Relaxed surfaces of Ti4C3O (R-3m)

Miller indices refer to the conventional cell with roughly a = 3.1 Å, c = 30.1 Å. A slab's termination, or an adsorbate's site, needn't be the most stable one. Unless it was free, the lattice is the bulk crystal's, which may come from another functional.

A (0001) slab (12 C, 4 O and 16 Ti atoms), relaxed in r2SCAN:
32
Lattice="3.063 0 0 0 5.3053 0 0 0 34.6137" pbc="T T F"
O 0 5.204 7.619
Ti 1.531 0.781 8.616
Ti 0 3.626 8.714
C 0 1.762 9.742
C 1.531 4.414 9.814
Ti 0 0.014 11.143
Ti 1.531 2.627 11.1
C 1.531 0.883 12.313
C 0 3.532 12.312
Ti 0 1.77 13.532
Ti 1.531 4.415 13.533
C 1.531 2.652 14.854
C 0 5.302 14.858
Ti 1.531 0.88 15.927
Ti 0 3.532 15.927
O 0 1.767 17.309
O 1.531 4.423 17.305
Ti 0 0.005 18.687
Ti 1.531 2.658 18.687
C 1.531 0.888 19.756
C 0 3.538 19.759
Ti 0 1.775 21.081
Ti 1.531 4.419 21.082
C 0 0.001 22.301
C 1.531 2.658 22.302
Ti 1.531 0.87 23.471
Ti 0 3.562 23.513
C 0 1.776 24.8
C 1.531 4.428 24.872
Ti 1.531 2.564 25.9
Ti 0 0.103 25.997
O 1.531 0.986 26.994

A (0001) slab (6 C, 2 O and 8 Ti atoms), relaxed in r2SCAN with the first 8 atoms held:
16
Lattice="3.063 0 0 -1.5315 2.6526 0 0 0 33.2307" pbc="T T F"
C 1.531 0.884 12.328
Ti 0 1.768 13.526
C 0 0 14.864
Ti 1.531 0.884 15.924
O 0 1.768 17.307
Ti 0 0 18.69
C 1.531 0.884 19.75
Ti 0 1.768 21.088
O 0 0 7.636
Ti 1.531 0.884 8.515
C 0 1.768 9.822
Ti 0 0 11.064
C 0 0 22.301
Ti 1.531 0.884 23.481
C 0 1.768 24.87
Ti 0 0 25.877

A (01-18) slab (15 C, 5 O and 20 Ti atoms), relaxed in r2SCAN:
40
Lattice="3.063 0 0 0 12.2138 0 0 0 23.5102" pbc="T T F"
C 1.531 1.534 7.389
C 1.531 7.542 7.372
C 1.531 10.641 7.364
O 1.531 4.503 7.5
Ti 0 6.175 7.54
Ti 0 9.152 7.505
Ti 0 12.135 7.519
Ti 0 2.871 7.578
Ti 1.531 1.378 9.555
O 0 2.995 9.592
C 0 6.05 9.563
Ti 1.531 7.643 9.632
C 0 9.117 9.565
Ti 1.531 10.63 9.591
C 0 12.176 9.598
Ti 1.531 4.667 9.666
C 1.531 4.525 11.738
Ti 0 9.106 11.728
Ti 0 12.087 11.658
O 1.531 1.498 11.755
Ti 0 6.104 11.782
C 1.531 7.605 11.755
C 1.531 10.685 11.772
Ti 0 3.122 11.853
Ti 1.531 10.542 13.845
O 0 0.001 13.918
C 0 3.034 13.913
Ti 1.531 4.58 13.92
C 0 6.093 13.945
Ti 1.531 7.566 13.879
C 0 9.16 13.947
Ti 1.531 1.618 13.955
Ti 0 0.125 15.932
Ti 0 3.075 15.991
Ti 0 6.058 16.005
Ti 0 9.035 15.97
O 1.531 10.707 16.01
C 1.531 1.462 16.121
C 1.531 4.569 16.146
C 1.531 7.668 16.139

A (0 1 -1 11) slab (36 C, 12 O and 48 Ti atoms), relaxed in r2SCAN:
96
Lattice="6.126 0 0 1.5315 13.9191 0 0 0 26.0852" pbc="T T F"
O 6.126 10.961 7.447
Ti 1.436 12.312 7.695
Ti 4.69 12.31 7.695
C 3.063 13.648 7.712
C 6.125 13.709 7.821
Ti 3.052 1.314 8.153
Ti 6.137 1.315 8.153
C 1.53 2.791 8.248
C 4.596 2.793 8.235
Ti 3.064 4.242 8.625
Ti 6.124 4.237 8.623
C 1.53 5.842 8.745
C 4.595 5.844 8.743
Ti 3.062 7.128 9.124
Ti 6.126 7.137 9.135
O 1.567 8.757 9.31
O 4.559 8.754 9.313
Ti 6.126 10.423 9.417
Ti 3.062 10.303 9.608
C 1.536 11.783 9.663
C 4.591 11.783 9.665
Ti 3.064 13.354 9.984
Ti 6.125 13.392 10.021
C 3.058 0.925 10.179
C 6.131 0.925 10.18
Ti 1.532 2.416 10.438
Ti 4.594 2.427 10.441
C 3.063 3.944 10.682
C 6.126 3.946 10.687
Ti 1.531 5.345 10.858
Ti 4.595 5.351 10.858
O 3.064 6.936 11.132
O 6.126 6.947 11.147
Ti 1.5 8.582 11.467
Ti 4.625 8.586 11.467
C 3.063 9.962 11.567
C 6.125 9.958 11.561
Ti 1.521 11.527 11.877
Ti 4.605 11.53 11.877
C 3.062 12.999 12.083
C 6.126 12.998 12.094
Ti 3.06 0.579 12.306
Ti 6.128 0.567 12.299
C 1.535 2.124 12.592
C 4.591 2.126 12.591
Ti 3.063 3.536 12.692
Ti 6.126 3.515 12.715
O 1.537 5.125 13.041
O 4.589 5.121 13.044
Ti 3.063 6.71 13.394
Ti 6.126 6.731 13.371
C 1.535 8.12 13.495
C 4.591 8.122 13.493
Ti 3.066 9.667 13.779
Ti 6.124 9.679 13.786
C 1.531 11.167 13.991
C 4.595 11.166 14.003
Ti 3.052 12.635 14.208
Ti 6.136 12.638 14.208
C 3.063 0.284 14.518
C 6.127 0.288 14.524
Ti 1.501 1.66 14.618
Ti 4.626 1.664 14.618
O 6.126 3.299 14.938
O 3.062 3.31 14.953
Ti 1.531 4.895 15.227
Ti 4.595 4.901 15.227
C 3.063 6.302 15.403
C 6.126 6.3 15.398
Ti 1.532 7.819 15.644
Ti 4.594 7.83 15.648
C 3.068 9.321 15.907
C 6.121 9.321 15.905
Ti 1.533 10.773 16.064
Ti 4.594 10.811 16.101
C 3.067 12.382 16.42
C 6.122 12.382 16.423
Ti 4.595 13.862 16.477
Ti 1.531 13.742 16.668
O 1.567 1.492 16.772
O 4.559 1.489 16.775
Ti 6.126 3.109 16.95
Ti 3.064 3.118 16.962
C 1.531 4.402 17.342
C 4.596 4.404 17.34
Ti 3.062 6.004 17.461
Ti 6.128 6.009 17.463
C 4.596 7.455 17.837
C 1.53 7.453 17.85
Ti 3.074 8.932 17.932
Ti 6.115 8.931 17.932
C 1.532 10.456 18.265
C 4.595 10.517 18.374
Ti 2.968 11.855 18.39
Ti 6.222 11.853 18.39
O 1.532 13.204 18.638

A (01-15) slab (30 C, 10 O and 40 Ti atoms), relaxed in r2SCAN:
80
Lattice="6.126 0 0 1.5315 10.8943 0 0 0 26.8219" pbc="T T F"
O 4.594 2.364 7.556
Ti 3.147 1.099 7.886
Ti 6.042 1.098 7.887
C 6.127 10.589 8.008
C 3.063 10.676 7.955
Ti 1.537 9.104 8.393
Ti 4.589 9.109 8.398
C 3.063 7.642 8.532
C 6.127 7.644 8.529
Ti 4.596 6.245 8.947
Ti 1.53 6.229 8.956
C 3.054 4.668 9.096
C 6.135 4.668 9.094
Ti 4.595 3.398 9.321
Ti 1.533 3.344 9.485
O 3.053 1.61 9.813
O 6.137 1.61 9.811
Ti 1.531 0.025 10.092
Ti 4.594 0.042 10.142
C 1.534 9.558 10.427
C 4.592 9.557 10.427
Ti 3.064 8.047 10.727
Ti 6.124 8.048 10.733
C 1.532 6.57 10.993
C 4.594 6.57 10.989
Ti 3.07 5.132 11.314
Ti 6.12 5.131 11.315
C 4.596 3.545 11.513
C 1.532 3.562 11.542
Ti 3.075 2.232 11.895
Ti 6.118 2.226 11.903
O 1.532 0.594 12.189
O 4.592 0.585 12.232
Ti 1.535 9.872 12.469
Ti 4.59 9.885 12.465
C 3.062 8.53 12.857
C 6.126 8.53 12.855
Ti 1.53 6.97 13.105
Ti 4.595 6.978 13.116
C 3.063 5.512 13.411
C 6.126 5.512 13.411
Ti 1.531 4.046 13.706
Ti 4.596 4.053 13.717
C 3.064 2.494 13.965
C 6.126 2.494 13.967
Ti 1.536 1.139 14.357
Ti 4.591 1.152 14.353
O 1.534 10.438 14.59
O 4.594 10.43 14.633
Ti 3.051 8.791 14.927
Ti 6.134 8.798 14.919
C 1.53 7.479 15.309
C 4.594 7.462 15.28
Ti 3.056 5.892 15.508
Ti 6.132 5.893 15.507
C 1.532 4.454 15.833
C 4.594 4.453 15.828
Ti 3.062 2.977 16.095
Ti 6.128 2.976 16.089
C 1.534 1.467 16.395
C 4.592 1.466 16.395
Ti 3.063 0.104 16.73
Ti 6.127 0.087 16.68
O 3.073 9.414 17.008
O 6.115 9.414 17.011
Ti 4.593 7.679 17.337
Ti 1.531 7.625 17.501
C 3.072 6.356 17.726
C 6.117 6.356 17.728
Ti 1.53 4.778 17.875
Ti 4.596 4.795 17.866
C 3.063 3.381 18.29
C 6.125 3.38 18.293
Ti 1.537 1.915 18.424
Ti 4.589 1.92 18.429
C 6.125 0.435 18.814
C 3.063 0.348 18.867
Ti 2.979 9.925 18.936
Ti 6.21 9.926 18.934
O 1.532 8.66 19.266

A (0001) slab (18 C, 6 O and 24 Ti atoms), relaxed in r2SCAN with the first 27 atoms held:
48
Lattice="5.3053 0 0 2.6526 4.5945 0 0 0 34.6137" pbc="T T F"
C 3.537 0 12.328
C 0.884 1.531 12.328
C 3.537 3.063 12.328
Ti 1.768 0 13.526
Ti 4.421 1.531 13.526
Ti 1.768 3.063 13.526
C 0 0 14.864
C 2.653 1.531 14.864
C 5.305 3.063 14.864
Ti 3.537 0 15.924
Ti 0.884 1.531 15.924
Ti 3.537 3.063 15.924
O 1.768 0 17.307
O 4.421 1.531 17.307
O 1.768 3.063 17.307
Ti 0 0 18.69
Ti 2.653 1.531 18.69
Ti 5.305 3.063 18.69
C 3.537 0 19.75
C 0.884 1.531 19.75
C 3.537 3.063 19.75
Ti 1.768 0 21.088
Ti 4.421 1.531 21.088
Ti 1.768 3.063 21.088
C 0 0 22.285
C 2.653 1.531 22.285
C 5.305 3.063 22.285
O 0 0 7.625
O 2.653 1.532 7.625
Ti 3.645 0.187 8.654
Ti 0.993 1.344 8.654
Ti 3.32 3.063 8.654
C 4.437 1.56 9.786
C 7.041 3.063 9.786
C 4.438 4.566 9.786
Ti 5.305 3.063 11.091
Ti 0 0 11.155
Ti 2.653 1.532 11.155
Ti 3.537 0 23.449
Ti 0.884 1.531 23.494
Ti 3.537 3.063 23.494
C 1.774 0 24.84
C 4.418 1.527 24.841
C 7.071 3.067 24.84
Ti 5.182 0 25.919
Ti 2.714 1.425 25.919
Ti 5.367 3.17 25.92
O 3.537 0 27.001
